Relaxed structures from a DFT study of these cases:
- W on Ga's site with added H near the interface of amorphous SiO2 on amorphous InGaZnO4 (model 2)
- W on Ga's site near the interface of amorphous SiO2 on amorphous InGaZnO4 (model 2)

They can include metastable forms and reference structures, such as a clean host or a free molecule. Learned potentials proposed many of the starting structures, and made any amorphous part.

A periodic cell (Ga19HIn20O150Si35WZn20, charge +4), relaxed in r2SCAN:
246
Lattice="11 0 0 0 11 0 0 0 26.7144" pbc="T T T"
O 7.032 1.38 0.037
In 8.435 5.754 0.026
O 3.55 9.025 0.172
O 7.347 3.865 0.509
Zn 10.802 3.536 0.674
O 6.757 6.873 0.697
O 9.655 10.5 0.744
Zn 5.853 0.111 0.791
O 6.774 9.441 0.876
Ga 2.579 10.492 1.085
Zn 2.724 7.513 1.211
O 9.831 7.804 1.26
Zn 2.506 2.56 1.716
O 4.002 6.175 1.687
O 4.235 0.119 1.754
O 1.422 9.23 1.82
Zn 10.6 0.683 1.963
O 1.15 4.085 2.074
O 9.131 5.349 2.065
In 8.541 9.2 2.121
O 1.567 0.906 2.194
O 9.85 2.51 2.153
Zn 10.817 6.535 2.279
In 5.785 6.637 2.508
In 8.009 3.509 2.555
O 1.584 6.856 2.911
O 3.575 3.271 3.107
In 2.868 5.208 3.179
O 6.677 2.096 3.281
O 7.527 7.696 3.377
Ga 4.623 10.373 3.436
O 9.102 10.856 3.357
O 6.857 5.136 3.641
Ga 1.682 8.61 3.579
O 3.588 8.862 3.695
In 0.106 3.43 3.766
Ga 8.601 6.058 3.787
O 6.439 10.288 3.765
Ga 7.571 0.74 4.119
Zn 1.985 0.832 4.128
Zn 4.949 2.444 4.161
O 4.556 6.368 4.382
O 10.162 6.836 4.369
O 3.868 0.686 4.487
O 9.276 4.148 4.451
O 0.956 10.042 4.659
Zn 10.239 0.261 4.912
O 0.504 1.764 4.972
Zn 6.812 8.682 4.953
O 1.604 4.664 5.105
Ga 5.825 5.297 5.286
Ga 3.841 7.803 5.388
O 8.634 1.354 5.547
O 1.914 7.764 5.483
O 4.621 3.837 5.681
O 8.631 9.329 5.785
In 0.315 6.252 6.022
O 5.09 9.159 5.965
O 6.762 6.962 6.122
O 5.975 1.373 6.212
Ga 2.822 3.729 6.199
In 9.11 3.421 6.433
O 7.097 4.428 6.39
Ga 1.341 9.358 6.356
In 4.27 0.251 6.539
O 2.636 1.908 6.623
O 4.078 6.817 7.024
O 10.649 10.904 7.042
O 9.597 5.501 7.101
Zn 7.583 1 7.167
Ga 0.836 1.519 7.222
Zn 5.92 3.087 7.226
Ga 7.85 5.974 7.234
O 0.018 8.391 7.325
O 2.704 10.011 7.313
O 10.953 3.119 7.418
W 9.383 9.382 7.351
Zn 5.634 7.887 7.496
O 2.773 4.246 8.007
O 8.064 2.608 8.124
O 1.142 6.213 8.125
O 8.578 8.036 8.155
Ga 3.059 6.152 8.371
O 8.11 10.546 8.393
H 7.263 10.043 8.576
O 4.489 0.66 8.659
Zn 0.752 4.343 8.685
Zn 3.24 2.365 8.76
O 1.518 1.344 8.965
O 7.201 5.745 8.967
O 5.74 9.031 8.967
O 5.471 3.244 9.058
In 3.654 9.759 9.202
Ga 0.624 7.746 9.262
O 2.558 7.835 9.57
O 4.296 5.999 9.787
Ga 8.513 2.642 9.89
Ga 5.736 4.841 9.888
O 9.867 1.42 10.048
Ga 8.738 5.97 10.016
O 0.225 9.486 9.997
O 10.272 6.944 10.193
Ga 0.608 1.895 10.43
Zn 9.673 10.595 10.416
In 5.287 1.464 10.472
O 9.156 4.255 10.549
O 3.541 2.559 10.717
O 0.942 3.764 10.67
In 6.698 8.732 10.766
O 7.282 1.997 11.139
O 3.341 10.469 11.089
Ga 3.617 7.057 11.237
O 7.84 7.001 11.284
O 5.875 10.617 11.395
Ga 2.644 3.83 11.594
O 8.497 9.638 11.553
O 5.989 4.707 11.693
In 1.431 10.013 11.668
O 0.762 1.021 12.022
Zn 10.464 4.515 12.035
O 5.214 7.848 12.003
O 2.948 5.576 12.192
In 9.59 7.863 12.322
O 2.587 8.182 12.361
In 7.327 0.279 12.678
Zn 6.983 3.325 12.659
O 10.742 6.221 12.817
In 6.697 6.247 12.936
In 4.181 9.658 12.923
O 0.151 9.094 13.202
O 2.488 3.307 13.335
Zn 1.415 6.894 13.251
O 6.042 1.92 13.553
O 8.08 4.65 13.59
O 10.315 3.365 13.673
O 8.889 0.634 13.842
O 2.298 10.487 13.776
In 0.908 1.954 13.89
O 8.125 7.509 13.874
O 5.593 10.529 14.175
In 3.378 4.908 14.289
O 5.181 6.102 14.406
Si 0.998 9.796 14.442
Si 9.17 4.023 14.664
Si 5.516 1.038 14.83
O 0.068 0.016 15.002
O 2.114 6.366 15.093
Si 9.42 10.928 15.174
O 4.023 1.45 15.273
O 8.886 9.429 15.339
Si 8.084 8.046 15.411
O 8.289 2.962 15.498
O 3.919 8.178 15.488
O 1.299 8.761 15.619
O 1.569 2.472 15.708
Si 5.188 7.17 15.679
O 6.491 8.086 15.743
O 9.84 5 15.778
Si 2.434 7.686 16.019
O 6.509 1.165 16.098
Si 3.065 2.362 16.198
O 3.822 3.911 16.175
O 9.088 0.704 16.53
Si 7.922 1.814 16.571
O 8.756 7.173 16.556
O 4.953 6.197 16.94
Si 9.37 5.797 17.126
Si 4.596 4.702 17.448
O 2.488 7.555 17.601
O 3.075 1.914 17.72
O 5.903 3.887 17.82
O 8.238 4.993 17.935
O 7.913 2.361 18.075
O 10.531 6.171 18.176
O 0.677 0.779 18.453
Si 7.357 3.796 18.546
O 3.602 4.767 18.684
Si 1.941 1.761 18.86
Si 2.526 7.927 19.189
O 1.333 3.187 19.307
O 9.792 9.783 19.289
O 2.945 9.459 19.469
Si 10.796 0.04 19.611
Si 10.812 6.554 19.739
O 1.084 7.54 19.776
O 2.817 1.079 20.039
O 3.606 7.029 19.959
O 7.3 3.85 20.144
Si 3.752 5.446 20.164
O 9.89 1.135 20.421
O 0.076 5.162 20.545
O 9.634 7.421 20.452
Si 9.228 8.98 20.626
Si 2.501 10.583 20.561
Si 1.209 4.008 20.696
O 0.903 10.473 20.664
O 5.214 5.27 20.758
O 7.638 9.043 20.996
O 2.609 4.75 21.061
Si 6.439 4.447 21.373
Si 9.347 0.572 21.845
O 0.932 2.891 21.843
O 9.76 9.956 21.878
O 7.724 0.539 21.959
O 3.136 10.451 22.018
O 5.802 3.236 22.231
Si 7.19 10.007 22.246
O 7.334 5.431 22.259
O 5.603 9.857 22.366
O 10.008 1.472 23.025
Si 4.352 10.603 23.039
Si 0.429 2.24 23.211
O 4.832 1.094 23.424
O 8.816 7.375 23.352
O 9.617 4.954 23.45
Si 8.254 5.852 23.503
Si 5.279 2.621 23.596
O 7.8 9.714 23.746
O 1.366 1.196 24.069
O 3.94 3.361 24.209
O 0.444 3.414 24.323
O 0.957 5.958 24.303
Si 8.873 8.652 24.335
O 3.856 9.93 24.426
Si 10.787 4.857 24.525
O 6.461 2.833 24.716
O 3.222 7.331 24.822
O 10.314 9.188 24.771
O 7.538 5.627 24.914
Si 2.079 6.338 25.396
O 5.586 8.301 25.427
Si 4.005 8.646 25.366
Si 1.212 1.279 25.68
Si 3.492 3.516 25.738
O 8.206 8.169 25.785
O 2.778 4.946 25.971
O 10.277 4.89 26.1
O 10.773 1.793 26.309
O 2.39 2.36 26.313
Si 6.409 2.884 26.328
O 1.527 10.819 26.31
Zn 8.954 0.95 26.44
Si 6.76 8.216 26.49
O 1.329 7.128 26.61
O 4.804 3.146 26.688
In 0.047 8.958 26.66

A periodic cell (Ga19HIn20O150Si35WZn20, charge +4), relaxed in r2SCAN:
246
Lattice="11 0 0 0 11 0 0 0 26.7144" pbc="T T T"
O 7.08 1.399 -0.003
In 8.501 5.797 0.035
O 3.571 9.001 0.135
O 7.353 3.891 0.48
Zn 10.805 3.494 0.561
Zn 5.894 0.118 0.697
O 6.793 6.88 0.702
O 9.7 10.469 0.759
O 6.792 9.438 0.876
Ga 2.607 10.476 1.033
Zn 2.744 7.5 1.181
O 9.845 7.739 1.193
Zn 2.469 2.553 1.597
O 4.293 0.08 1.681
O 4.028 6.168 1.651
O 1.464 9.195 1.776
Zn 10.651 0.637 2.01
O 9.823 2.461 2.006
O 1.146 4.101 1.956
O 1.626 0.874 2.116
O 9.169 5.312 2.058
In 8.577 9.144 2.096
Zn 10.85 6.519 2.261
In 8.014 3.47 2.488
In 5.805 6.601 2.506
O 1.608 6.843 2.922
O 3.577 3.243 2.958
In 2.89 5.178 3.119
O 6.748 2.009 3.267
Ga 4.697 10.3 3.331
O 7.574 7.641 3.373
O 9.194 10.781 3.37
In 0.073 3.454 3.613
O 6.862 5.074 3.616
Ga 1.755 8.615 3.556
O 3.672 8.793 3.64
Ga 8.618 5.983 3.784
O 6.49 10.223 3.784
Zn 4.975 2.431 3.926
Ga 7.665 0.642 4.069
Zn 2.027 0.868 4.088
O 3.976 0.666 4.368
O 9.241 4.061 4.392
O 4.56 6.264 4.365
O 10.195 6.75 4.353
O 1.104 10.057 4.596
O 0.439 1.782 4.703
Zn 10.304 0.228 4.964
O 1.692 4.571 5.011
Zn 6.872 8.607 4.974
Ga 5.835 5.183 5.279
Ga 3.85 7.709 5.374
O 1.925 7.8 5.495
O 8.565 1.244 5.603
O 4.705 3.622 5.561
O 8.643 9.327 5.848
In 0.46 6.177 5.912
O 5.101 9.059 5.933
Ga 2.882 3.526 6.068
O 6.798 6.867 6.108
In 4.199 0.076 6.356
In 9.116 3.279 6.363
O 7.112 4.335 6.406
Ga 1.302 9.436 6.383
O 2.557 1.703 6.454
O 5.907 1.074 6.875
O 10.934 10.819 6.893
O 9.661 5.354 7.001
O 4.144 6.687 6.974
Ga 7.907 5.895 7.237
Zn 7.733 0.784 7.332
Zn 6.023 3.007 7.342
O 2.771 9.927 7.346
Ga 0.883 1.452 7.358
O 10.936 3.029 7.449
W 9.36 9.206 7.444
Zn 5.647 7.815 7.489
O 0.073 8.388 7.523
O 2.994 4.051 7.83
O 1.304 6.127 7.937
O 8.079 2.522 8.147
O 8.521 7.801 8.085
Ga 3.128 5.873 8.237
H 5.224 0.821 8.306
O 8.597 10.455 8.519
Zn 0.078 4.639 8.581
O 4.449 0.7 8.924
Zn 3.251 2.457 8.893
O 7.175 5.655 8.961
O 5.512 8.876 9.015
O 1.596 1.297 9.065
O 5.485 3.173 9.175
Ga 0.631 7.558 9.288
In 3.57 9.699 9.271
O 10.399 6.22 9.648
O 2.458 7.839 9.695
O 4.188 5.899 9.779
Ga 8.492 2.563 9.929
Ga 5.695 4.822 9.904
O 9.912 1.41 10.079
Ga 8.654 5.871 10.086
O 10.923 9.04 10.434
Zn 9.632 10.572 10.352
Ga 0.635 1.917 10.497
O 8.982 4.166 10.709
In 6.667 8.816 10.693
In 5.194 1.543 10.803
O 3.479 2.647 10.836
O 0.875 3.762 10.763
O 3.234 10.513 11.111
O 7.28 1.933 11.201
Ga 3.567 7.079 11.21
O 7.951 7.121 11.225
O 5.774 10.612 11.499
O 8.401 9.746 11.6
Ga 2.535 3.924 11.664
O 6.033 4.758 11.696
In 1.375 9.966 11.771
O 5.231 7.827 11.937
Zn 10.461 4.574 12.015
O 0.744 1.001 12.083
O 2.909 5.649 12.233
In 9.569 8.072 12.374
O 2.639 8.231 12.439
O 10.76 6.397 12.514
Zn 7.065 3.372 12.644
In 7.308 0.277 12.741
In 6.686 6.332 12.897
In 4.176 9.69 12.938
Zn 1.349 7.012 13.299
O 2.446 3.404 13.413
O 0.197 9.062 13.405
O 5.964 1.984 13.482
O 8.063 4.731 13.614
O 10.325 3.474 13.679
O 8.884 0.731 13.867
In 0.883 2.019 13.911
O 8.115 7.563 13.874
O 2.308 10.534 13.854
O 5.567 10.602 14.218
In 3.35 5.028 14.314
O 5.176 6.185 14.405
Si 1.032 9.88 14.582
Si 9.171 4.108 14.666
Si 5.469 1.135 14.808
O 0.052 0.097 15.057
O 2.06 6.491 15.115
Si 9.404 0.005 15.193
O 3.981 1.554 15.243
O 8.859 9.504 15.292
Si 8.078 8.113 15.413
O 8.33 3.028 15.508
O 3.924 8.235 15.541
O 1.518 2.522 15.75
Si 5.193 7.226 15.697
O 9.843 5.108 15.757
O 6.495 8.145 15.76
O 1.347 8.914 15.815
O 6.473 1.314 16.06
Si 2.442 7.764 16.092
Si 3.029 2.443 16.197
O 3.779 3.997 16.192
O 9.022 0.737 16.56
Si 7.902 1.894 16.57
O 8.79 7.28 16.561
O 4.976 6.243 16.951
Si 9.366 5.879 17.116
Si 4.575 4.763 17.466
O 3.085 1.956 17.708
O 2.535 7.536 17.66
O 5.873 3.935 17.847
O 8.197 5.079 17.877
O 7.903 2.444 18.071
O 10.528 6.205 18.177
O 0.687 0.799 18.44
Si 7.346 3.881 18.532
O 3.583 4.845 18.701
Si 1.946 1.789 18.841
Si 2.534 7.948 19.239
O 1.335 3.217 19.275
O 9.818 9.789 19.271
O 2.946 9.485 19.489
Si 10.802 0.062 19.597
Si 10.812 6.575 19.742
O 1.077 7.569 19.795
O 2.825 1.112 20.021
O 7.34 3.956 20.128
O 3.593 7.063 20.053
Si 3.74 5.473 20.202
O 9.871 1.147 20.39
O 9.626 7.433 20.449
O 0.073 5.177 20.532
Si 9.232 8.996 20.605
Si 2.503 10.626 20.564
Si 1.202 4.019 20.674
O 0.905 10.523 20.669
O 5.201 5.274 20.785
O 7.639 9.058 20.957
O 2.597 4.75 21.075
Si 6.453 4.475 21.373
Si 9.334 0.588 21.819
O 0.912 2.88 21.792
O 7.712 0.548 21.93
O 9.754 9.973 21.857
O 3.139 10.511 22.021
O 5.856 3.208 22.18
Si 7.186 10.013 22.212
O 7.308 5.46 22.293
O 5.599 9.853 22.318
O 9.995 1.484 22.998
Si 4.374 10.61 23.023
Si 0.425 2.237 23.168
O 8.833 7.394 23.343
O 4.893 1.083 23.433
O 9.628 4.97 23.407
Si 8.27 5.873 23.507
Si 5.332 2.618 23.557
O 7.79 9.72 23.714
O 1.378 1.185 23.995
O 3.987 3.366 24.144
O 0.458 3.418 24.271
O 0.983 5.958 24.254
Si 8.875 8.678 24.316
O 3.887 9.919 24.403
Si 10.805 4.864 24.473
O 6.513 2.859 24.67
O 3.251 7.316 24.777
O 10.315 9.223 24.75
O 7.586 5.652 24.932
Si 4.03 8.627 25.334
Si 2.106 6.325 25.351
O 5.61 8.284 25.411
Si 1.244 1.241 25.607
Si 3.525 3.503 25.671
O 8.219 8.204 25.772
O 2.803 4.927 25.915
O 10.302 4.896 26.048
O 10.811 1.76 26.228
O 2.423 2.334 26.225
O 1.565 10.785 26.24
Si 6.446 2.901 26.281
Zn 9.012 0.948 26.475
Si 6.776 8.213 26.483
O 4.833 3.13 26.625
O 1.358 7.111 26.569
In 0.077 8.943 26.623

A periodic cell (Ga19HIn20O150Si35WZn20, charge +4), relaxed in r2SCAN:
246
Lattice="11 0 0 0 11 0 0 0 26.7144" pbc="T T T"
O 1.422 7.145 0
O 3.815 9.327 0.105
In 0.029 9.095 0.182
O 7.286 3.557 0.309
Zn 10.486 3.552 0.623
O 6.636 6.743 0.589
Zn 5.497 10.747 0.57
O 6.757 9.325 0.885
O 9.602 10.564 0.913
Zn 2.996 7.854 1.207
Ga 2.483 10.819 1.161
Zn 0.454 6.306 1.504
Zn 2.284 2.868 1.613
O 8.825 5.274 1.729
O 4.027 6.374 1.697
O 1.586 9.291 1.7
O 4.158 0.299 1.813
O 0.916 4.376 1.797
O 9.996 7.857 1.806
O 1.44 1.149 2.117
Zn 10.426 0.905 2.186
O 9.7 2.751 2.3
In 8.352 9.523 2.32
In 7.725 3.561 2.457
In 5.856 6.689 2.538
Ga 9.114 6.626 2.946
O 3.397 3.466 3.001
O 1.557 6.947 2.978
In 3.008 5.471 3.325
O 6.585 2.127 3.404
O 7.644 7.758 3.356
O 9.037 0.101 3.509
O 6.599 4.996 3.496
Ga 1.756 8.724 3.533
Ga 4.65 10.501 3.459
O 3.687 8.934 3.583
In 0.087 3.863 3.694
O 6.486 10.317 3.707
Zn 4.805 2.619 3.99
Zn 1.994 1.058 4.068
O 10.148 5.705 4.176
O 4.617 6.471 4.412
O 1.098 10.268 4.37
O 3.888 0.828 4.537
Ga 7.405 0.861 4.475
O 0.525 2.156 4.719
Zn 10.306 0.582 4.94
O 1.736 4.81 5.093
Zn 6.908 8.739 5.062
Ga 5.924 5.26 5.241
Ga 3.854 7.929 5.392
O 1.961 7.969 5.391
O 8.734 1.608 5.624
O 4.643 3.846 5.646
In 0.377 6.43 5.832
O 10.451 8.417 5.847
O 5.144 9.198 5.947
O 6.795 6.854 6.081
O 8.218 9.806 6.095
O 6.244 1.104 6.217
Ga 1.109 9.563 6.161
Ga 2.854 3.844 6.257
O 7.287 4.304 6.252
In 4.359 0.213 6.57
O 10.995 0.062 6.695
In 9.257 3.243 6.751
O 2.747 2.04 6.931
O 9.764 5.273 6.934
O 4.079 6.923 6.994
Zn 6.193 2.917 7.119
Ga 8.001 5.881 7.133
O 2.629 10.084 7.1
Zn 7.846 0.608 7.316
W 9.432 9.094 7.339
Zn 5.695 7.836 7.444
Ga 1.013 1.407 7.509
O 0.046 2.953 7.807
O 1.17 6.54 7.819
O 8.668 7.622 7.915
O 2.627 4.481 8.014
O 8.023 2.362 8.245
O 0.091 9.03 8.241
Ga 3.007 6.361 8.329
Zn 0.453 4.726 8.549
O 8.737 10.34 8.567
O 4.662 0.154 8.705
Zn 3.436 2.853 8.752
O 5.345 3.304 8.775
H 5.611 9.818 8.834
O 7.307 5.541 8.877
O 6.051 8.921 8.922
O 1.499 0.826 9.22
In 2.824 10.059 9.159
Ga 0.543 7.625 9.404
Ga 5.731 4.816 9.734
O 4.347 6.077 9.69
O 10.508 6.096 9.714
O 2.468 7.851 9.658
Ga 8.461 2.406 10.025
Ga 8.743 5.711 10.06
O 9.864 1.277 10.322
Zn 9.688 10.372 10.318
In 5.021 1.066 10.591
Ga 0.614 1.762 10.57
O 3.579 2.542 10.647
O 0.957 3.583 10.808
O 8.992 4.023 10.756
In 6.813 8.683 10.801
O 10.978 8.902 10.825
O 7.069 1.793 11.11
O 3.29 10.474 11.136
Ga 3.7 7.005 11.225
O 8.076 6.982 11.219
O 6.061 4.693 11.537
Ga 2.638 3.745 11.637
O 5.816 10.408 11.595
O 8.462 9.654 11.707
Zn 10.523 4.461 11.992
O 5.354 7.7 11.994
In 1.466 9.907 11.988
O 0.855 0.923 12.189
O 3.03 5.498 12.151
In 9.678 7.965 12.43
O 2.757 8.12 12.438
Zn 6.897 3.254 12.543
O 10.836 6.251 12.562
In 7.357 0.248 12.739
In 6.788 6.174 12.856
In 4.297 9.527 13.012
Zn 1.403 6.94 13.307
O 2.574 3.25 13.392
O 6.064 1.873 13.6
O 8.001 4.531 13.596
O 0.333 8.848 13.604
O 10.34 3.394 13.692
O 8.973 0.636 13.869
O 8.231 7.362 13.894
In 0.896 1.983 13.958
O 2.415 10.362 13.962
In 3.421 4.926 14.255
O 5.629 10.486 14.288
O 5.259 6.038 14.37
Si 9.137 3.977 14.651
Si 1.131 9.751 14.73
Si 5.529 1.009 14.884
O 2.135 6.388 15.095
O 0.128 10.978 15.113
O 8.927 9.382 15.239
Si 9.471 10.887 15.187
O 4.034 1.442 15.303
Si 8.159 7.988 15.397
O 8.364 2.87 15.521
O 4.024 8.088 15.508
O 9.767 5.007 15.75
Si 5.298 7.078 15.658
O 6.57 8.032 15.704
O 1.569 2.47 15.772
O 1.487 8.831 15.988
Si 2.555 7.627 16.092
O 6.508 1.161 16.16
Si 3.083 2.369 16.212
O 3.826 3.919 16.175
O 9.069 0.583 16.571
Si 7.955 1.745 16.593
O 8.836 7.213 16.612
O 5.139 6.102 16.926
Si 9.324 5.764 17.126
Si 4.633 4.659 17.449
O 2.715 7.313 17.641
O 3.111 1.92 17.738
O 5.856 3.739 17.877
O 8.117 4.986 17.856
O 7.982 2.328 18.084
O 10.464 6.023 18.233
O 0.694 0.766 18.445
Si 7.348 3.737 18.52
O 3.62 4.829 18.666
Si 1.965 1.738 18.857
Si 2.562 7.868 19.159
O 1.372 3.164 19.322
O 2.975 9.419 19.322
O 9.777 9.767 19.323
Si 10.817 0.008 19.595
O 1.048 7.591 19.596
Si 10.847 6.533 19.729
O 2.829 1.021 20.031
O 7.351 3.788 20.12
O 3.509 7.015 20.13
Si 3.804 5.441 20.165
O 9.949 1.119 20.426
O 9.712 7.402 20.516
Si 2.529 10.494 20.462
O 0.248 5.208 20.589
O 5.323 5.351 20.621
O 0.936 10.381 20.602
Si 1.312 3.991 20.707
Si 9.295 8.959 20.686
O 2.764 4.62 21.087
O 7.719 8.98 21.111
Si 6.525 4.535 21.282
Si 9.386 0.583 21.848
O 0.971 2.896 21.854
O 9.826 9.974 21.922
O 3.203 10.227 21.884
O 7.768 0.511 21.989
O 7.508 5.582 21.996
O 5.844 3.454 22.264
Si 7.281 9.98 22.33
O 5.699 9.83 22.435
Si 4.377 10.604 22.889
O 4.702 1.175 22.993
O 9.976 1.554 23.008
Si 0.406 2.293 23.209
Si 8.319 5.912 23.331
Si 5.199 2.625 23.447
O 9.682 5.016 23.366
O 8.936 7.421 23.391
O 7.895 9.727 23.853
O 1.277 1.217 24.088
O 3.866 3.317 24.132
O 0.449 3.481 24.318
O 0.997 6.038 24.367
Si 8.942 8.637 24.445
O 3.929 10.058 24.352
Si 10.807 4.938 24.492
O 6.34 2.573 24.619
O 7.397 5.579 24.6
O 3.225 7.484 24.906
O 10.342 9.2 24.986
O 5.681 8.352 25.336
Si 4.114 8.786 25.301
Si 2.151 6.396 25.434
Si 1.068 1.349 25.686
Si 3.434 3.499 25.661
O 2.884 5.001 25.921
O 8.268 8.026 25.851
O 10.188 4.99 26.023
Si 6.261 2.578 26.223
O 10.583 1.813 26.279
O 2.227 2.477 26.267
O 1.46 10.917 26.337
Zn 8.796 0.83 26.429
In 8.125 5.472 26.455
Si 6.78 8.129 26.48
O 4.705 3.002 26.6
O 6.815 1.077 26.668

A periodic cell (Ga19HIn20O150Si35WZn20, charge +4), relaxed in r2SCAN:
246
Lattice="11 0 0 0 11 0 0 0 26.7144" pbc="T T T"
O 3.824 9.323 0.097
In 0.034 9.096 0.18
O 7.288 3.557 0.305
Zn 10.483 3.557 0.618
O 6.637 6.746 0.584
Zn 5.493 10.741 0.554
O 6.76 9.327 0.88
O 9.607 10.566 0.912
Zn 3.005 7.85 1.198
Ga 2.481 10.83 1.166
Zn 0.469 6.31 1.502
Zn 2.288 2.879 1.608
O 8.82 5.278 1.727
O 4.037 6.375 1.702
O 1.598 9.293 1.697
O 4.162 0.302 1.804
O 0.915 4.379 1.788
O 10.009 7.857 1.795
O 1.446 1.159 2.12
Zn 10.432 0.913 2.178
O 9.699 2.755 2.294
In 8.351 9.529 2.317
In 7.724 3.565 2.455
In 5.867 6.696 2.539
Ga 9.127 6.63 2.938
O 3.393 3.468 3.006
O 1.578 6.951 2.969
In 3.022 5.474 3.339
O 6.586 2.128 3.399
O 7.657 7.76 3.353
Ga 4.663 10.512 3.45
O 9.041 0.107 3.503
O 6.59 4.995 3.494
Ga 1.779 8.725 3.526
O 3.707 8.944 3.596
In 0.09 3.869 3.685
O 6.495 10.315 3.708
Zn 4.81 2.632 3.998
Zn 2.015 1.089 4.079
O 10.168 5.715 4.162
O 4.625 6.485 4.42
O 1.125 10.281 4.358
O 3.909 0.832 4.536
Ga 7.412 0.866 4.47
O 0.519 2.16 4.708
Zn 10.314 0.587 4.922
O 1.746 4.818 5.106
Zn 6.918 8.739 5.073
Ga 5.925 5.268 5.243
Ga 3.87 7.942 5.401
O 1.976 7.968 5.385
O 8.752 1.631 5.61
O 4.64 3.86 5.646
In 0.394 6.414 5.845
O 10.486 8.418 5.826
O 5.166 9.202 5.978
O 6.793 6.869 6.084
Ga 1.151 9.578 6.133
O 8.245 9.821 6.079
O 6.268 1.109 6.208
O 7.298 4.317 6.238
Ga 2.855 3.856 6.286
In 4.387 0.215 6.569
O 10.987 0.043 6.685
In 9.262 3.28 6.734
O 2.685 2.041 6.847
O 9.767 5.299 6.906
O 4.079 6.934 7.008
Zn 6.209 2.926 7.112
Ga 8.007 5.897 7.121
O 2.662 10.059 7.089
Zn 7.903 0.646 7.281
W 9.487 9.101 7.298
Ga 0.987 1.431 7.481
Zn 5.678 7.828 7.484
O 0.027 2.966 7.812
O 1.186 6.528 7.835
O 8.729 7.628 7.862
O 2.656 4.442 8.067
O 8.034 2.381 8.232
Ga 3.019 6.338 8.343
O 0.096 9.051 8.267
Zn 0.524 4.688 8.626
H 6.998 9.51 8.576
O 8.662 10.309 8.555
O 4.424 0.539 8.682
Zn 3.522 2.675 8.704
O 5.355 3.386 8.729
O 7.327 5.571 8.868
O 6.268 8.94 8.888
In 2.815 10.134 9.142
O 1.445 0.837 9.198
Ga 0.554 7.622 9.412
Ga 5.736 4.849 9.723
O 10.518 6.093 9.722
O 4.401 6.162 9.682
O 2.467 7.855 9.679
Ga 8.441 2.408 10.017
Ga 8.752 5.712 10.059
O 9.832 1.262 10.317
Zn 9.658 10.355 10.3
In 4.995 1.043 10.645
Ga 0.578 1.769 10.554
O 3.614 2.577 10.654
O 0.94 3.593 10.774
O 8.983 4.019 10.756
O 10.962 8.901 10.83
In 6.782 8.656 10.862
O 7.058 1.779 11.106
O 3.29 10.466 11.124
Ga 3.67 7.031 11.217
O 8.076 6.967 11.235
O 6.061 4.697 11.529
Ga 2.632 3.755 11.604
O 5.799 10.39 11.632
O 8.447 9.649 11.713
Zn 10.514 4.463 11.992
O 5.329 7.693 12.027
In 1.458 9.91 11.977
O 3.01 5.513 12.123
O 0.851 0.932 12.17
In 9.671 7.964 12.433
Zn 6.886 3.249 12.526
O 2.742 8.134 12.458
O 10.826 6.248 12.573
In 7.359 0.249 12.741
In 6.789 6.154 12.866
In 4.282 9.513 13.066
Zn 1.389 6.944 13.311
O 2.547 3.27 13.366
O 6.057 1.867 13.592
O 7.99 4.513 13.601
O 0.322 8.859 13.602
O 10.335 3.393 13.686
O 8.968 0.641 13.876
In 0.895 1.985 13.945
O 8.226 7.353 13.899
O 2.399 10.383 13.958
In 3.408 4.93 14.236
O 5.62 10.487 14.316
O 5.252 6.027 14.372
Si 9.136 3.972 14.651
Si 1.119 9.76 14.727
Si 5.521 1.017 14.887
O 2.129 6.389 15.092
O 0.117 10.984 15.121
O 8.92 9.38 15.231
Si 9.461 10.887 15.192
O 4.025 1.458 15.292
Si 8.153 7.987 15.397
O 8.38 2.864 15.531
O 4.02 8.089 15.485
O 9.761 5.013 15.742
Si 5.292 7.076 15.652
O 6.563 8.031 15.699
O 1.562 2.481 15.759
O 1.487 8.837 15.979
Si 2.552 7.632 16.083
O 6.495 1.183 16.165
Si 3.074 2.382 16.204
O 3.817 3.931 16.168
O 9.048 0.569 16.58
Si 7.949 1.745 16.601
O 8.83 7.216 16.615
O 5.13 6.112 16.927
Si 9.32 5.765 17.122
Si 4.626 4.665 17.444
O 2.723 7.325 17.631
O 3.104 1.929 17.73
O 5.851 3.747 17.869
O 8.115 4.987 17.852
O 7.975 2.329 18.09
O 10.463 6.022 18.228
O 0.691 0.772 18.44
Si 7.342 3.741 18.517
O 3.617 4.833 18.664
Si 1.962 1.744 18.852
Si 2.563 7.875 19.151
O 1.37 3.169 19.32
O 2.976 9.425 19.317
O 9.778 9.772 19.319
Si 10.817 0.013 19.591
O 1.048 7.595 19.581
Si 10.847 6.536 19.722
O 2.83 1.026 20.023
O 7.344 3.796 20.117
O 3.506 7.021 20.124
Si 3.802 5.447 20.162
O 9.95 1.123 20.423
O 9.714 7.406 20.51
Si 2.531 10.501 20.456
O 0.249 5.214 20.585
O 5.321 5.36 20.62
O 0.938 10.386 20.596
Si 1.311 3.995 20.706
Si 9.297 8.963 20.681
O 2.763 4.625 21.086
O 7.721 8.983 21.107
Si 6.521 4.543 21.281
Si 9.388 0.587 21.845
O 0.971 2.901 21.853
O 9.829 9.977 21.917
O 3.205 10.236 21.878
O 7.769 0.514 21.986
O 7.508 5.588 21.993
O 5.841 3.46 22.26
Si 7.284 9.982 22.326
O 5.701 9.832 22.427
Si 4.381 10.607 22.884
O 4.708 1.176 22.992
O 9.978 1.556 23.006
Si 0.407 2.296 23.208
Si 8.321 5.916 23.328
Si 5.2 2.629 23.444
O 9.684 5.019 23.361
O 8.941 7.425 23.388
O 7.898 9.728 23.849
O 1.278 1.22 24.086
O 3.866 3.318 24.128
O 0.449 3.484 24.317
O 3.932 10.057 24.345
O 0.999 6.04 24.362
Si 8.947 8.64 24.443
Si 10.807 4.941 24.488
O 6.342 2.579 24.616
O 7.399 5.584 24.596
O 3.232 7.483 24.896
O 10.346 9.204 24.984
O 5.689 8.354 25.326
Si 4.12 8.784 25.293
Si 2.155 6.398 25.427
Si 1.069 1.352 25.685
Si 3.436 3.501 25.657
O 8.273 8.028 25.847
O 2.887 5.004 25.917
O 10.187 4.995 26.019
Si 6.263 2.579 26.219
O 10.584 1.814 26.278
O 2.228 2.48 26.264
O 1.463 10.921 26.338
Zn 8.796 0.831 26.43
In 8.124 5.473 26.453
Si 6.784 8.131 26.474
O 4.707 3.003 26.596
O 6.814 1.076 26.661
O 1.43 7.15 26.708
